Relaxed structures: Pnnm Bi2O2S(021) on P21/m Zn3Mo2O9(001)

2 cells of Bi2O2S(021) on 2 of Zn3Mo2O9(001), with [100] along [100]; the film is strained by +0.0% and −0.2% in the plane and +0.2% along its normal. The learned potential PET-MAD placed the film on the substrate, for up to three pairs of terminations. DFT then relaxed up to 6 Å on each side of the interface, with the rest of the substrate held and the rest of the film rigid, and the same atoms of each slab alone.

The interface (Bi56Mo24O164S28Zn36), relaxed in r2SCAN+rVV10:
308
Lattice="0 7.7214 0 -14.1818 0 0 0 0 60.48" pbc="T T F"
O -12.408 5.267 7.142
O -5.317 5.267 7.142
O -8.872 1.805 7.204
O -1.781 1.805 7.204
O -8.862 4.227 8.645
O -1.771 4.227 8.645
Mo -8.865 2.444 8.761
Mo -1.774 2.444 8.761
Mo -12.408 5.644 8.78
Mo -5.318 5.644 8.78
O -13.942 6.542 9.186
O -10.874 6.542 9.187
O -6.851 6.542 9.186
O -3.783 6.542 9.187
Zn -8.864 5.953 9.356
Zn -1.774 5.953 9.356
O -10.379 1.856 9.583
O -7.347 1.854 9.577
O -3.289 1.856 9.583
O -0.256 1.854 9.577
O -12.409 4.128 9.717
O -5.318 4.128 9.717
Zn -12.41 2.271 9.822
Zn -5.319 2.271 9.822
Zn -10.625 0.105 10.888
Zn -7.106 0.112 10.886
Zn -3.534 0.105 10.888
Zn -0.015 0.112 10.886
O -8.863 7.033 10.952
O -1.772 7.033 10.952
O -12.408 0.823 11.08
O -5.317 0.823 11.08
O -8.866 3.938 12.149
O -1.775 3.938 12.149
Zn -8.865 5.869 12.516
Zn -1.774 5.869 12.516
O -13.836 6.164 12.456
O -10.98 6.163 12.455
O -6.746 6.164 12.456
O -3.89 6.163 12.455
O -10.293 1.473 12.641
O -7.434 1.477 12.637
O -3.202 1.473 12.641
O -0.343 1.477 12.637
Zn -12.409 1.754 12.781
Zn -5.318 1.754 12.781
O -12.409 3.695 12.914
O -5.318 3.695 12.914
Mo -8.864 2.427 13.071
Mo -1.773 2.427 13.071
Mo -12.409 5.428 13.208
Mo -5.318 5.428 13.208
O -8.864 5.999 14.442
O -1.773 5.999 14.442
O -12.409 1.165 14.598
O -5.318 1.165 14.598
O -8.864 2.796 14.789
O -1.773 2.796 14.789
O -12.409 5.683 14.946
O -5.318 5.683 14.946
Mo -8.864 6.253 16.179
Mo -1.773 6.253 16.179
Mo -12.409 1.534 16.316
Mo -5.318 1.534 16.316
O -8.864 0.266 16.473
O -1.773 0.266 16.473
Zn -8.864 2.194 16.647
Zn -1.773 2.194 16.647
O -13.841 2.492 16.756
O -10.976 2.492 16.756
O -6.751 2.492 16.756
O -3.886 2.492 16.756
O -10.296 5.502 16.921
O -7.432 5.502 16.921
O -3.205 5.502 16.921
O -0.341 5.502 16.921
Zn -12.409 5.821 16.882
Zn -5.318 5.821 16.882
O -12.409 0.023 17.225
O -5.318 0.023 17.225
O -8.864 3.13 18.357
O -1.773 3.13 18.357
Zn -10.636 3.894 18.403
Zn -7.091 3.894 18.403
Zn -3.545 3.894 18.403
Zn 0 3.894 18.403
O -12.409 4.658 18.449
O -5.318 4.658 18.449
O -8.864 0.044 19.581
O -1.773 0.044 19.581
Zn -8.864 1.967 19.924
Zn -1.773 1.967 19.924
O -13.841 2.286 19.884
O -10.977 2.286 19.884
O -6.75 2.286 19.884
O -3.886 2.286 19.884
O -10.296 5.296 20.049
O -7.431 5.296 20.049
O -3.205 5.296 20.049
O -0.34 5.296 20.049
Zn -12.409 5.594 20.159
Zn -5.318 5.594 20.159
O -12.409 7.522 20.333
O -5.318 7.522 20.333
Mo -8.864 6.254 20.49
Mo -1.773 6.254 20.49
Mo -12.409 1.534 20.626
Mo -5.318 1.534 20.626
O -8.864 2.105 21.86
O -1.773 2.105 21.86
O -12.409 4.992 22.016
O -5.318 4.992 22.016
O -8.864 6.623 22.208
O -1.773 6.623 22.208
O -12.409 1.789 22.364
O -5.318 1.789 22.364
Mo -8.864 2.359 23.598
Mo -1.773 2.359 23.598
Mo -12.409 5.361 23.734
Mo -5.318 5.361 23.734
O -8.864 4.104 23.851
O -1.767 4.096 23.928
Zn -8.87 6.04 24.019
Zn -1.768 6.038 24.006
O -13.833 6.355 24.089
O -10.983 6.322 24.162
O -6.742 6.32 24.182
O -3.893 6.323 24.152
O -7.429 1.623 24.342
O -3.2 1.621 24.34
O -0.348 1.603 24.348
Zn -12.394 1.919 24.314
Zn -5.321 1.922 24.291
O -10.292 1.617 24.352
O -12.427 3.858 24.675
O -5.306 3.854 24.664
O -8.847 6.966 25.724
O -1.797 6.951 25.72
Zn -14.171 7.663 25.846
O -12.396 0.739 25.89
O -5.307 0.747 25.854
Zn -3.573 7.648 25.924
Zn -10.638 7.662 25.919
Zn -7.063 7.663 25.905
O -8.844 3.556 26.735
O -13.892 5.725 26.806
Zn -8.832 5.441 26.918
Zn -1.817 5.421 26.861
O -1.795 3.582 27.102
O -10.861 5.815 27.099
O -3.854 5.888 27.194
O -6.849 5.877 27.288
Zn -5.295 1.788 27.485
O -7.302 1.23 27.596
O -0.267 1.153 27.613
Zn -12.431 1.686 27.596
O -10.363 1.235 27.689
O -3.311 1.192 27.678
Mo -12.452 5.242 27.776
Mo -8.819 2.192 27.887
Mo -1.767 2.079 28.062
Mo -5.321 5.297 28.091
O -12.421 3.492 28.152
O -5.299 3.517 28.199
O -12.653 6.114 29.209
O -8.748 2.881 29.424
O -1.702 2.494 29.695
O -5.261 5.928 29.659
Bi -10.965 3.036 31.183
Bi -10.964 6.943 31.192
S -12.956 0.985 31.611
O -9.739 1.06 31.637
O -9.671 4.866 31.576
O -2.623 0.571 31.791
O -2.602 4.439 31.823
S -12.93 4.83 31.914
Bi -1.599 2.297 32.478
Bi -1.574 6.134 32.55
Bi -4.667 0.572 32.756
Bi -4.718 4.454 32.77
O -10.628 2.953 33.315
O -10.592 6.807 33.313
O -3.645 2.523 33.355
O -3.64 6.391 33.375
S -7.052 2.725 33.483
S -7.003 6.525 33.464
Bi -9.276 4.961 33.649
Bi -9.447 1.119 33.779
Bi -12.679 3.06 34.337
Bi -12.644 6.852 34.359
O -4.578 0.605 34.943
S -1.046 0.933 34.863
S -1.035 4.805 34.886
O -11.606 1.03 34.999
O -4.571 4.464 34.95
O -11.683 4.906 35.045
Bi -3.597 2.452 35.717
Bi -3.606 6.323 35.736
Bi -6.831 4.281 35.944
Bi -6.834 0.432 35.95
O -5.619 2.528 36.625
O -12.688 2.956 36.636
O -5.618 6.401 36.628
O -12.688 6.831 36.634
S -9.073 2.7 36.68
S -9.077 6.572 36.678
Bi -11.615 1.112 37.288
Bi -11.615 4.973 37.288
Bi -0.611 3.041 37.524
Bi -0.611 6.901 37.524
O -6.633 0.59 38.227
S -3.094 0.791 38.215
O -13.73 1.019 38.211
O -6.633 4.451 38.227
S -3.094 4.652 38.215
O -13.73 4.88 38.211
Bi -5.576 2.45 38.918
Bi -5.576 6.311 38.918
Bi -8.754 0.514 39.153
Bi -8.754 4.375 39.153
O -7.686 2.523 39.835
S -11.213 2.723 39.836
O -0.572 2.949 39.835
O -7.686 6.384 39.835
S -11.213 6.584 39.836
O -0.572 6.81 39.835
Bi -13.691 1.112 40.52
Bi -13.691 4.973 40.52
Bi -2.688 3.041 40.755
Bi -2.688 6.901 40.755
S -5.17 0.791 41.446
O -1.625 1.019 41.442
S -5.17 4.652 41.446
O -1.625 4.88 41.442
O -8.709 0.59 41.459
O -8.709 4.451 41.459
Bi -7.652 2.45 42.149
Bi -7.652 6.311 42.149
Bi -10.83 0.514 42.385
Bi -10.83 4.375 42.385
O -9.762 2.523 43.067
S -13.289 2.723 43.067
O -2.649 2.949 43.066
O -9.762 6.384 43.067
S -13.289 6.584 43.067
O -2.649 6.81 43.066
Bi -1.586 1.112 43.751
Bi -1.586 4.973 43.751
Bi -4.764 3.041 43.987
Bi -4.764 6.901 43.987
O -10.786 0.59 44.69
S -7.246 0.791 44.678
O -3.701 1.019 44.674
O -10.786 4.451 44.69
S -7.246 4.652 44.678
O -3.701 4.88 44.674
Bi -9.728 2.45 45.381
Bi -9.728 6.311 45.381
Bi -12.907 0.514 45.617
Bi -12.907 4.375 45.617
O -11.838 2.523 46.298
S -1.184 2.723 46.299
O -4.725 2.949 46.298
O -11.838 6.384 46.298
S -1.184 6.584 46.299
O -4.725 6.81 46.298
Bi -3.662 1.112 46.983
Bi -3.662 4.973 46.983
Bi -6.84 3.041 47.218
Bi -6.84 6.901 47.218
O -12.862 0.59 47.922
S -9.323 0.791 47.909
O -5.778 1.019 47.905
O -12.862 4.451 47.922
S -9.323 4.652 47.909
O -5.778 4.88 47.905
Bi -11.63 2.327 48.616
Bi -11.63 6.188 48.616
Bi -0.7 0.533 48.806
Bi -0.7 4.394 48.806
O -6.823 2.955 49.509
O -6.823 6.816 49.509
O -13.899 2.529 49.569
S -3.246 2.869 49.604
O -13.899 6.39 49.569
S -3.246 6.73 49.604
Bi -5.817 1.06 50.178
Bi -5.817 4.921 50.178
Bi -9.087 2.954 50.851
Bi -9.087 6.815 50.851
S -11.367 0.796 51.042
S -11.367 4.657 51.042
O -0.642 0.587 51.143
O -0.642 4.448 51.143
O -7.825 0.978 51.265
O -7.825 4.838 51.265
Bi -13.822 2.498 51.762
Bi -13.822 6.359 51.762
Bi -2.762 0.329 51.971
Bi -2.762 4.19 51.971
O -1.705 2.499 52.675
S -5.46 2.952 52.742
O -1.705 6.36 52.675
S -5.46 6.813 52.742
O -8.693 2.925 52.956
O -8.693 6.785 52.956
Bi -7.431 0.845 53.382
Bi -7.431 4.705 53.382
